Relaxed structures: Hf3Co

The amount of Rh in Hf3Co was varied, by putting it in place of one Co atom in cells of 24 and 16 atoms. In each cell the atoms and the lattice relaxed.

Rh substituting for Co in Hf3Co (Cmcm), 16.7% Rh, relaxed in r2SCAN:
{"group": "Amm2", "cell": {"a": 8.799, "b": 9.698, "c": 10.856}, "sites": [["Co", "2b", 0.5, 0, 0.5622], ["Co", "4d", 0, 0.1734, 0.6037], ["Co", "4e", 0.5, 0.1639, 0.064], ["Hf", "2a", 0, 0, 0.4141], ["Hf", "2b", 0.5, 0, 0.2589], ["Hf", "4c", 0.1871, 0, 0.6945], ["Hf", "4c", 0.3136, 0, 0.9665], ["Hf", "4d", 0, 0.1718, 0.9034], ["Hf", "4e", 0.5, 0.1652, 0.7575], ["Hf", "8f", 0.1961, 0.1703, 0.2009], ["Hf", "8f", 0.311, 0.1667, 0.4703], ["Rh", "2a", 0, 0, 0.1008]]}

Rh substituting for Co in Hf3Co (Cmcm), 16.7% Rh, relaxed in PBEsol:
{"group": "Amm2", "cell": {"a": 8.739, "b": 9.598, "c": 10.685}, "sites": [["Co", "2b", 0.5, 0, 0.5598], ["Co", "4d", 0, 0.1743, 0.6055], ["Co", "4e", 0.5, 0.1632, 0.0622], ["Hf", "2a", 0, 0, 0.4146], ["Hf", "2b", 0.5, 0, 0.2595], ["Hf", "4c", 0.191, 0, 0.6949], ["Hf", "4c", 0.3087, 0, 0.9656], ["Hf", "4d", 0, 0.1717, 0.9031], ["Hf", "4e", 0.5, 0.1646, 0.757], ["Hf", "8f", 0.2006, 0.1702, 0.2014], ["Hf", "8f", 0.3073, 0.167, 0.4702], ["Rh", "2a", 0, 0, 0.1036]]}

Rh substituting for Co in Hf3Co (Cmcm), 16.7% Rh, relaxed in r2SCAN+rVV10:
{"group": "Amm2", "cell": {"a": 8.759, "b": 9.655, "c": 10.815}, "sites": [["Co", "2b", 0.5, 0, 0.5619], ["Co", "4d", 0, 0.1743, 0.6039], ["Co", "4e", 0.5, 0.1634, 0.0639], ["Hf", "2a", 0, 0, 0.4136], ["Hf", "2b", 0.5, 0, 0.2598], ["Hf", "4c", 0.1876, 0, 0.6943], ["Hf", "4c", 0.3125, 0, 0.9662], ["Hf", "4d", 0, 0.1718, 0.9024], ["Hf", "4e", 0.5, 0.1651, 0.7582], ["Hf", "8f", 0.1971, 0.1701, 0.2011], ["Hf", "8f", 0.3102, 0.1668, 0.4703], ["Rh", "2a", 0, 0, 0.1009]]}

Rh substituting for Co in Hf3Co (Cmcm), 16.7% Rh, relaxed in HSE06:
{"group": "Amm2", "cell": {"a": 8.823, "b": 9.697, "c": 11.019}, "sites": [["Co", "2b", 0.5, 0, 0.562], ["Co", "4d", 0, 0.1731, 0.6054], ["Co", "4e", 0.5, 0.1649, 0.0629], ["Hf", "2a", 0, 0, 0.4117], ["Hf", "2b", 0.5, 0, 0.2591], ["Hf", "4c", 0.1808, 0, 0.6948], ["Hf", "4c", 0.3192, 0, 0.9665], ["Hf", "4d", 0, 0.1705, 0.9026], ["Hf", "4e", 0.5, 0.1668, 0.7592], ["Hf", "8f", 0.1903, 0.17, 0.202], ["Hf", "8f", 0.3163, 0.1666, 0.4694], ["Rh", "2a", 0, 0, 0.0989]]}

Rh substituting for Co in Hf3Co (Cmcm), 25% Rh, relaxed in r2SCAN:
16
Lattice="-1.62 5.4315 0 6.502 0.0067 0 -3.251 -0.0033 -8.7911" pbc="T T T"
Hf -3.299 3.961 -8.308
Hf 0.054 3.984 -8.308
Hf 0.077 0.777 -6.593
Hf 3.177 0.8 -6.593
Rh -1.607 2.918 -6.593
Co 1.615 2.917 -6.593
Hf 0.054 3.984 -4.878
Hf 3.203 3.967 -4.879
Hf 1.64 1.491 -3.863
Hf -1.637 1.47 -3.826
Co 0.001 2.501 -2.215
Co 3.252 2.504 -2.18
Hf -1.62 4.618 -2.212
Hf 1.631 4.621 -2.184
Hf 1.614 1.473 -0.569
Hf 4.891 1.494 -0.533

Rh substituting for Co in Hf3Co (Cmcm), 25% Rh, relaxed in PBEsol:
16
Lattice="-1.6024 5.3406 0 6.4275 0.0054 0 -3.2137 -0.0027 -8.7505" pbc="T T T"
Hf -3.263 3.902 -8.307
Hf 0.054 3.921 -8.309
Hf 0.064 0.767 -6.563
Hf 3.153 0.789 -6.563
Rh -1.589 2.899 -6.563
Co 1.595 2.893 -6.563
Hf 0.054 3.921 -4.817
Hf 3.164 3.908 -4.819
Hf 1.62 1.46 -3.878
Hf -1.617 1.44 -3.849
Co 0.001 2.435 -2.202
Co 3.215 2.438 -2.174
Hf -1.602 4.533 -2.202
Hf 1.611 4.536 -2.173
Hf 1.597 1.442 -0.526
Hf 4.834 1.462 -0.497

Rh substituting for Co in Hf3Co (Cmcm), 25% Rh, relaxed in r2SCAN+rVV10:
16
Lattice="-1.6124 5.4097 0 6.4749 0.0076 0 -3.2375 -0.0038 -8.751" pbc="T T T"
Hf -3.285 3.945 -8.277
Hf 0.055 3.969 -8.279
Hf 0.076 0.765 -6.563
Hf 3.165 0.791 -6.563
Rh -1.597 2.909 -6.563
Co 1.607 2.906 -6.563
Hf 0.055 3.969 -4.848
Hf 3.19 3.953 -4.849
Hf 1.634 1.484 -3.853
Hf -1.63 1.463 -3.817
Co 0.001 2.489 -2.206
Co 3.239 2.493 -2.169
Hf -1.613 4.607 -2.205
Hf 1.624 4.61 -2.171
Hf 1.607 1.467 -0.558
Hf 4.872 1.488 -0.523

Rh substituting for Co in Hf3Co (Cmcm), 25% Rh, relaxed in HSE06:
16
Lattice="-1.6204 5.512 0 6.5004 0.0058 0 -3.2502 -0.0029 -8.8106" pbc="T T T"
Hf -3.296 4.026 -8.268
Hf 0.053 4.057 -8.284
Hf 0.074 0.761 -6.608
Hf 3.173 0.811 -6.608
Rh -1.595 2.953 -6.608
Co 1.61 2.98 -6.608
Hf 3.204 4.032 -4.948
Hf 0.053 4.057 -4.932
Hf -1.634 1.488 -3.792
Hf 1.635 1.503 -3.827
Co 0.001 2.525 -2.223
Co 3.251 2.528 -2.182
Hf -1.621 4.699 -2.219
Hf 1.629 4.702 -2.186
Hf 1.616 1.491 -0.614
Hf 4.885 1.506 -0.578
